Relaxed structures from a DFT study of the Ga vacancy at the Ga core of the 30° Shockley partial in GaAs (F-43m)

They can include metastable forms and reference structures, such as a clean host or a free molecule. Learned potentials proposed many of the starting structures, and made any amorphous part.

The defect in the dipole's cell (As288Ga287, charge +3), relaxed in r2SCAN:
575
Lattice="21.4436 -19.6645 0.9696 20.3312 19.6645 -0.8532 0 0 16.0337" pbc="T T T"
As 12.495 9.414 -0.363
Ga 28.735 10.212 -0.26
Ga 14.813 10.266 -0.273
As 14.818 12.75 -0.301
As 17.199 6.15 -0.18
Ga 26.464 6.95 -0.154
As 19.485 9.419 -0.176
As 26.431 9.397 -0.186
Ga 21.803 10.223 -0.157
Ga 24.112 13.485 -0.157
Ga 17.15 13.555 -0.202
As 17.194 16.031 -0.162
Ga 17.269 3.695 -0.098
As 24.161 6.132 -0.115
Ga 19.517 6.961 -0.139
As 21.798 12.68 -0.146
As 24.132 15.939 -0.098
Ga 19.545 16.813 -0.081
As 21.925 2.864 -0.031
Ga 24.226 3.68 -0.038
As 19.75 -0.401 0.097
As 26.707 -0.421 0.142
Ga 15.224 0.42 0.072
Ga 22.056 0.411 0.097
Ga 28.985 0.433 0.117
As 17.572 -3.67 0.227
As 24.542 -3.682 0.247
Ga 19.878 -2.855 0.202
As 12.978 -0.453 0.152
Ga 12.992 -2.914 0.295
Ga 26.861 -2.877 0.288
As 29.282 -6.957 0.418
As 31.607 -3.63 0.425
Ga 10.734 -6.304 0.477
Ga 31.605 -6.112 0.503
As 10.76 -3.895 0.478
As 8.399 -7.017 0.604
Ga 33.922 -2.727 0.64
As 34.072 -0.223 0.618
Ga 6.1 -2.903 0.712
As 6.142 -0.428 0.849
Ga 3.905 0.449 0.945
As 41.159 -0.388 1.041
Ga 38.846 0.451 0.982
As 4.234 2.888 1.192
Ga 6.595 3.685 1.263
Ga 34.615 3.804 1.402
As 6.647 6.142 1.373
As 34.552 6.238 1.54
Ga 8.991 6.923 1.564
Ga 11.329 10.245 1.618
Ga 32.175 0.631 1.746
As 11.438 2.809 1.689
As 13.695 6.137 1.726
As 15.99 9.438 1.746
As 29.902 9.439 1.738
As 9.584 -0.622 1.763
As 32.285 3.034 1.797
Ga 13.752 3.679 1.81
Ga 16.015 6.971 1.799
Ga 29.918 7.006 1.752
As 22.962 9.403 1.849
Ga 18.313 10.249 1.811
Ga 25.273 10.21 1.825
As 18.316 12.716 1.809
As 25.262 12.66 1.833
As 18.445 2.871 1.933
Ga 27.671 3.703 1.922
As 20.685 6.141 1.879
As 27.631 6.15 1.852
Ga 22.997 6.95 1.885
Ga 20.644 13.51 1.857
As 20.689 15.968 1.916
Ga 23.014 16.785 1.926
As 25.39 2.862 1.981
Ga 20.756 3.686 1.958
As 16.295 -0.405 2.132
As 23.237 -0.411 2.117
Ga 11.77 0.395 2.085
Ga 18.595 0.42 2.099
Ga 25.532 0.413 2.121
As 18.769 -16.76 2.173
Ga 21.072 -15.937 2.154
As 21.051 -3.671 2.217
Ga 16.417 -2.859 2.233
Ga 23.364 -2.865 2.232
As 30.094 -0.419 2.216
As 21.132 -13.482 2.251
Ga 23.45 -12.673 2.263
Ga 16.529 -12.631 2.311
As 16.518 -10.186 2.345
As 23.463 -10.216 2.299
Ga 18.831 -9.384 2.3
Ga 25.787 -9.414 2.345
As 25.771 -6.955 2.327
As 18.799 -6.933 2.288
Ga 21.112 -6.125 2.276
As 14.124 -3.695 2.316
As 28.054 -3.687 2.328
Ga 28.095 -6.151 2.399
Ga 14.163 -6.148 2.362
Ga 9.558 -3.01 2.41
Ga 30.383 -2.88 2.385
As 30.452 -10.265 2.492
Ga 11.886 -9.431 2.482
As 11.868 -6.991 2.504
As 32.783 -6.939 2.534
Ga 7.239 -6.207 2.623
Ga 35.103 -6.088 2.662
As 7.252 -3.761 2.665
As 35.132 -3.597 2.662
Ga 7.492 0.412 2.742
Ga 37.495 -2.837 2.828
As 2.813 -0.415 2.941
Ga 35.403 0.58 2.884
As 37.661 -0.367 2.99
Ga 0.528 0.442 2.97
As 7.805 2.824 3.258
As 35.639 2.969 3.431
Ga 10.179 3.582 3.614
As 10.171 6.068 3.6
Ga 33.399 7.004 3.577
As 12.495 9.406 3.646
As 31.084 6.23 3.749
Ga 12.498 6.929 3.704
Ga 14.816 10.247 3.735
As 14.826 12.722 3.713
Ga 31.066 3.81 3.783
As 17.192 6.146 3.824
As 19.481 9.423 3.824
As 26.437 9.406 3.827
Ga 21.802 10.227 3.85
Ga 28.744 10.223 3.761
Ga 17.16 13.521 3.815
Ga 24.123 13.496 3.849
As 14.939 2.861 3.859
As 28.824 2.897 3.947
Ga 17.261 3.688 3.912
As 24.166 6.137 3.897
Ga 19.511 6.962 3.868
Ga 26.468 6.959 3.859
As 21.804 12.687 3.857
As 17.208 15.985 3.865
As 24.169 15.955 3.905
Ga 19.544 16.796 3.928
As 21.931 2.867 3.98
Ga 24.23 3.686 3.977
As 19.783 -0.404 4.102
Ga 15.07 0.416 4.105
Ga 22.077 0.416 4.106
As 22.203 -16.77 4.152
Ga 17.638 -15.924 4.186
Ga 24.532 -15.947 4.172
As 17.585 -3.677 4.235
Ga 19.886 -2.858 4.212
As 12.745 -0.432 4.206
As 26.676 -0.423 4.165
Ga 28.933 0.462 4.175
As 17.662 -13.471 4.296
As 24.598 -13.493 4.27
Ga 19.976 -12.658 4.26
Ga 26.929 -12.69 4.337
As 19.981 -10.205 4.3
Ga 22.299 -9.397 4.3
As 22.275 -6.942 4.289
Ga 17.639 -6.129 4.294
Ga 24.595 -6.141 4.318
As 24.541 -3.683 4.257
Ga 12.945 -2.881 4.309
Ga 26.862 -2.88 4.305
As 26.954 -10.229 4.362
Ga 15.361 -9.397 4.364
As 15.334 -6.951 4.352
As 29.289 -6.953 4.427
As 31.63 -3.626 4.437
As 13.059 -10.229 4.453
Ga 29.286 -9.427 4.471
Ga 10.675 -6.139 4.498
Ga 31.616 -6.114 4.513
As 10.641 -3.661 4.503
As 8.389 -6.996 4.62
Ga 6.165 -2.907 4.714
Ga 33.992 -2.858 4.703
As 6.402 -0.442 4.808
As 34.241 -0.374 4.899
Ga 4.074 0.42 4.915
As 41.111 -0.401 5.045
Ga 38.822 0.455 5.065
As 4.258 2.873 5.191
Ga 6.608 3.672 5.258
As 6.655 6.133 5.37
Ga 34.554 3.804 5.496
Ga 32.219 0.664 5.647
As 34.551 6.229 5.563
Ga 8.994 6.918 5.565
Ga 11.328 10.238 5.626
As 11.396 2.785 5.72
As 13.683 6.116 5.738
As 32.247 3.042 5.785
Ga 13.732 3.653 5.827
Ga 16.009 6.953 5.808
Ga 29.928 6.976 5.788
As 15.99 9.417 5.755
As 29.908 9.417 5.754
Ga 18.314 10.233 5.823
Ga 25.269 10.206 5.838
As 18.323 12.694 5.825
As 25.252 12.655 5.848
As 18.45 2.874 5.94
As 20.684 6.144 5.887
As 27.63 6.15 5.869
Ga 22.997 6.95 5.895
As 22.957 9.403 5.858
Ga 20.647 13.505 5.864
As 20.695 15.964 5.921
Ga 23.018 16.789 5.922
As 25.392 2.86 5.997
Ga 20.759 3.689 5.968
Ga 27.672 3.707 5.954
As 16.317 -0.411 6.083
As 23.227 -0.412 6.139
Ga 18.609 0.422 6.078
As 18.731 -16.764 6.186
Ga 21.053 -15.939 6.16
As 21.048 -3.674 6.23
Ga 16.417 -2.864 6.228
Ga 23.359 -2.867 6.242
As 30.158 -0.417 6.19
Ga 25.519 0.41 6.153
As 21.115 -13.486 6.257
Ga 23.437 -12.671 6.271
Ga 16.532 -12.644 6.321
As 23.457 -10.216 6.307
Ga 18.827 -9.388 6.31
As 25.773 -6.953 6.336
As 18.796 -6.937 6.301
Ga 21.108 -6.128 6.287
As 14.125 -3.703 6.295
As 28.068 -3.683 6.338
Ga 11.634 0.384 6.279
As 16.517 -10.199 6.358
Ga 25.783 -9.413 6.355
As 11.871 -7.002 6.449
Ga 14.166 -6.155 6.359
Ga 28.1 -6.15 6.409
Ga 30.405 -2.886 6.403
As 30.452 -10.27 6.499
Ga 11.885 -9.442 6.464
As 32.784 -6.949 6.547
Ga 7.229 -6.219 6.648
Ga 9.524 -3.012 6.627
Ga 35.119 -6.146 6.691
As 7.223 -3.777 6.712
As 35.165 -3.678 6.718
Ga 37.514 -2.869 6.854
As 2.838 -0.408 6.884
Ga 0.542 0.435 6.936
Ga 7.35 0.429 6.937
Ga 35.434 0.496 7.014
As 37.693 -0.404 7.059
As 9.52 -0.618 7.25
As 7.767 2.846 7.285
As 35.634 2.915 7.46
Ga 10.156 3.598 7.636
As 10.161 6.075 7.611
Ga 33.394 7.007 7.604
Ga 12.492 6.927 7.712
As 12.494 9.4 7.654
Ga 14.822 10.222 7.749
As 14.84 12.686 7.737
As 17.196 6.152 7.835
As 31.103 6.16 7.778
As 19.479 9.422 7.841
As 26.432 9.394 7.838
Ga 28.739 10.2 7.773
Ga 17.169 13.505 7.832
As 14.958 2.859 7.866
Ga 17.267 3.698 7.919
Ga 31.105 3.714 7.882
As 24.163 6.131 7.908
Ga 26.467 6.948 7.88
Ga 19.513 6.964 7.879
Ga 21.797 10.225 7.861
As 21.791 12.681 7.871
Ga 24.106 13.487 7.86
As 24.125 15.941 7.919
As 17.225 15.966 7.888
Ga 19.562 16.793 7.943
As 21.93 2.865 7.992
As 28.835 2.878 7.965
Ga 24.233 3.68 7.994
As 22.197 -16.775 8.148
As 19.753 -0.4 8.12
Ga 15.221 0.42 8.091
Ga 22.061 0.413 8.127
Ga 24.531 -15.953 8.167
Ga 17.614 -15.933 8.216
As 17.571 -3.673 8.245
Ga 19.876 -2.854 8.221
As 12.975 -0.455 8.17
As 26.719 -0.425 8.162
Ga 28.995 0.447 8.185
As 17.658 -13.482 8.31
As 24.594 -13.499 8.268
Ga 19.971 -12.666 8.273
Ga 26.93 -12.702 8.338
As 19.979 -10.212 8.308
Ga 22.295 -9.402 8.309
As 22.274 -6.947 8.295
Ga 17.628 -6.127 8.304
Ga 24.592 -6.143 8.324
As 24.539 -3.686 8.261
Ga 12.99 -2.916 8.314
Ga 26.856 -2.882 8.308
As 26.953 -10.238 8.368
Ga 15.352 -9.4 8.373
As 15.321 -6.95 8.364
As 29.291 -6.957 8.435
As 13.042 -10.215 8.469
Ga 29.285 -9.432 8.478
Ga 10.733 -6.309 8.501
Ga 31.618 -6.107 8.523
As 10.759 -3.899 8.498
As 31.647 -3.618 8.458
As 8.399 -7.026 8.627
Ga 6.094 -2.901 8.728
Ga 34.031 -2.852 8.727
As 6.13 -0.428 8.863
As 34.307 -0.403 8.977
Ga 3.888 0.445 8.957
As 41.18 -0.406 9.059
Ga 38.885 0.433 9.106
As 4.226 2.883 9.205
Ga 6.589 3.68 9.277
As 6.642 6.136 9.389
Ga 34.541 3.744 9.546
As 34.554 6.183 9.573
Ga 8.986 6.915 9.579
Ga 11.323 10.232 9.633
As 11.436 2.808 9.706
As 13.694 6.134 9.744
As 9.578 -0.622 9.777
Ga 13.75 3.677 9.827
Ga 16.016 6.962 9.822
Ga 29.943 6.959 9.797
As 15.992 9.424 9.779
As 29.913 9.404 9.763
Ga 18.314 10.239 9.841
Ga 25.269 10.211 9.844
As 25.258 12.661 9.85
As 32.286 2.868 9.861
As 20.682 6.142 9.897
As 27.642 6.136 9.881
Ga 22.994 6.951 9.904
As 22.958 9.404 9.866
As 18.32 12.703 9.853
Ga 20.645 13.506 9.883
As 20.689 15.964 9.95
Ga 23.012 16.785 9.949
As 18.444 2.872 9.951
As 25.408 2.855 10.01
Ga 20.755 3.688 9.977
Ga 27.696 3.688 9.982
As 23.262 -0.41 10.141
Ga 11.764 0.394 10.101
Ga 18.592 0.422 10.118
As 18.74 -16.775 10.198
Ga 21.057 -15.948 10.169
As 21.053 -3.673 10.233
Ga 16.416 -2.86 10.25
Ga 23.365 -2.865 10.248
As 16.293 -0.406 10.15
As 30.155 -0.437 10.199
Ga 25.571 0.405 10.162
As 21.116 -13.493 10.265
Ga 16.527 -12.66 10.336
Ga 23.438 -12.682 10.278
As 23.454 -10.225 10.315
Ga 18.824 -9.394 10.316
As 25.762 -6.965 10.341
As 18.797 -6.941 10.304
Ga 21.109 -6.128 10.292
As 14.123 -3.7 10.333
As 28.039 -3.704 10.337
Ga 32.402 0.431 10.261
As 16.515 -10.212 10.362
Ga 25.777 -9.423 10.36
Ga 14.162 -6.153 10.38
Ga 28.084 -6.164 10.411
Ga 9.554 -3.009 10.425
Ga 30.358 -2.892 10.4
As 30.447 -10.275 10.51
Ga 11.89 -9.448 10.513
As 11.87 -7.004 10.526
As 32.778 -6.959 10.556
Ga 7.234 -6.205 10.638
Ga 35.12 -6.171 10.702
As 7.247 -3.759 10.68
As 35.177 -3.717 10.722
Ga 7.485 0.412 10.756
Ga 37.527 -2.884 10.876
As 2.812 -0.415 10.965
Ga 0.524 0.436 11.008
As 37.799 -0.434 11.123
Ga 35.564 0.441 11.066
As 7.802 2.823 11.272
As 35.676 2.881 11.497
Ga 10.177 3.582 11.63
As 10.169 6.066 11.617
Ga 33.416 6.957 11.618
Ga 12.496 6.928 11.722
As 12.492 9.404 11.665
As 17.191 6.145 11.847
As 31.112 6.153 11.791
As 26.437 9.404 11.841
Ga 14.816 10.235 11.771
Ga 28.744 10.221 11.768
As 14.829 12.705 11.764
As 14.937 2.861 11.876
Ga 17.259 3.687 11.931
Ga 31.152 3.707 11.868
As 24.166 6.135 11.911
Ga 19.511 6.96 11.889
Ga 26.47 6.955 11.877
As 19.483 9.419 11.851
Ga 21.802 10.228 11.87
As 21.806 12.686 11.88
Ga 17.154 13.523 11.858
Ga 24.123 13.497 11.867
As 17.2 15.991 11.938
As 24.17 15.956 11.925
As 21.933 2.866 11.995
As 28.875 2.86 11.988
Ga 24.234 3.683 11.994
Ga 19.537 16.797 11.963
As 19.786 -0.405 12.116
Ga 15.067 0.416 12.121
Ga 22.082 0.414 12.12
As 22.192 -16.772 12.167
Ga 24.523 -15.953 12.184
Ga 17.635 -15.942 12.241
Ga 19.887 -2.859 12.227
As 12.741 -0.432 12.222
As 26.761 -0.417 12.198
Ga 29.074 0.42 12.223
As 17.667 -13.485 12.322
As 24.59 -13.5 12.284
Ga 19.975 -12.664 12.282
As 19.981 -10.209 12.316
Ga 22.297 -9.399 12.316
As 22.275 -6.943 12.304
Ga 17.638 -6.134 12.309
Ga 24.595 -6.14 12.333
As 17.585 -3.68 12.251
As 24.543 -3.681 12.271
Ga 12.944 -2.881 12.324
Ga 26.862 -2.874 12.318
As 33.66 -0.4 12.348
Ga 26.921 -12.699 12.352
As 26.943 -10.241 12.378
Ga 15.36 -9.409 12.378
As 15.334 -6.96 12.368
As 29.262 -6.98 12.441
As 13.067 -10.264 12.48
Ga 29.272 -9.445 12.488
Ga 10.674 -6.138 12.511
Ga 31.579 -6.148 12.528
As 10.64 -3.66 12.517
As 31.555 -3.685 12.45
As 8.388 -6.996 12.63
Ga 33.878 -2.853 12.602
Ga 6.164 -2.904 12.731
As 6.405 -0.44 12.826
Ga 4.078 0.421 12.935
As 41.139 -0.404 13.104
Ga 38.843 0.435 13.241
As 4.256 2.876 13.205
Ga 6.607 3.673 13.273
As 6.655 6.134 13.386
Ga 34.643 3.704 13.621
As 34.583 6.165 13.6
Ga 8.994 6.921 13.582
Ga 11.329 10.249 13.643
As 11.396 2.787 13.737
Ga 13.732 3.655 13.844
As 13.683 6.119 13.757
Ga 16.008 6.954 13.833
Ga 29.927 6.985 13.777
As 15.991 9.42 13.787
As 29.906 9.424 13.756
Ga 18.315 10.235 13.847
Ga 25.27 10.207 13.849
As 32.337 2.943 13.893
As 20.685 6.141 13.903
As 27.635 6.141 13.878
Ga 22.996 6.949 13.908
As 22.96 9.401 13.874
As 18.325 12.7 13.855
As 25.255 12.656 13.863
Ga 20.65 13.508 13.887
As 20.698 15.967 13.948
Ga 23.021 16.789 13.944
As 18.448 2.871 13.955
As 25.4 2.858 14.009
Ga 20.757 3.687 13.98
Ga 27.688 3.692 13.963
As 16.316 -0.411 14.097
As 23.238 -0.412 14.148
Ga 18.608 0.42 14.09
Ga 25.537 0.407 14.15
As 18.751 -16.754 14.236
Ga 21.054 -15.935 14.184
As 21.051 -3.673 14.246
Ga 16.418 -2.864 14.242
As 21.125 -13.48 14.277
Ga 23.442 -12.668 14.288
Ga 16.533 -12.647 14.343
As 23.46 -10.212 14.324
Ga 18.83 -9.389 14.327
As 18.798 -6.936 14.317
Ga 21.111 -6.128 14.303
As 14.125 -3.702 14.309
As 28.06 -3.678 14.349
Ga 23.363 -2.866 14.256
As 30.328 -0.379 14.279
Ga 11.636 0.386 14.296
Ga 32.659 0.551 14.348
As 16.52 -10.198 14.375
Ga 25.784 -9.411 14.372
As 25.771 -6.951 14.352
Ga 14.167 -6.154 14.37
Ga 28.097 -6.145 14.423
Ga 30.382 -2.846 14.422
As 30.453 -10.267 14.515
Ga 11.887 -9.44 14.469
As 11.871 -7 14.459
As 32.777 -6.937 14.559
Ga 9.526 -3.008 14.641
Ga 7.23 -6.215 14.658
Ga 35.089 -6.051 14.685
As 7.226 -3.775 14.726
As 35.108 -3.554 14.676
Ga 37.462 -2.697 14.86
As 2.859 -0.409 14.912
Ga 0.568 0.436 14.974
Ga 7.354 0.433 14.954
As 37.448 -0.215 15.103
As 9.523 -0.615 15.268
As 7.768 2.851 15.301
As 35.742 2.73 15.534
As 10.163 6.082 15.628
Ga 33.402 7.021 15.592
Ga 10.158 3.603 15.653
Ga 12.495 6.936 15.73
Ga 31.107 3.794 15.827
As 31.092 6.222 15.776
As 14.959 2.859 15.883
As 28.852 2.883 15.974
As 22.211 -16.77 16.168
Ga 24.538 -15.95 16.186
Ga 17.583 -15.897 16.252
As 24.601 -13.495 16.286
As 17.68 -13.446 16.334
Ga 19.989 -12.652 16.293
As 19.988 -10.198 16.327
Ga 22.304 -9.395 16.327
As 22.278 -6.94 16.314
Ga 17.631 -6.125 16.319
Ga 24.598 -6.139 16.342
Ga 26.934 -12.7 16.355
As 26.954 -10.236 16.385
Ga 15.353 -9.391 16.385
As 15.322 -6.942 16.378
As 13.043 -10.2 16.475
Ga 29.284 -9.431 16.494
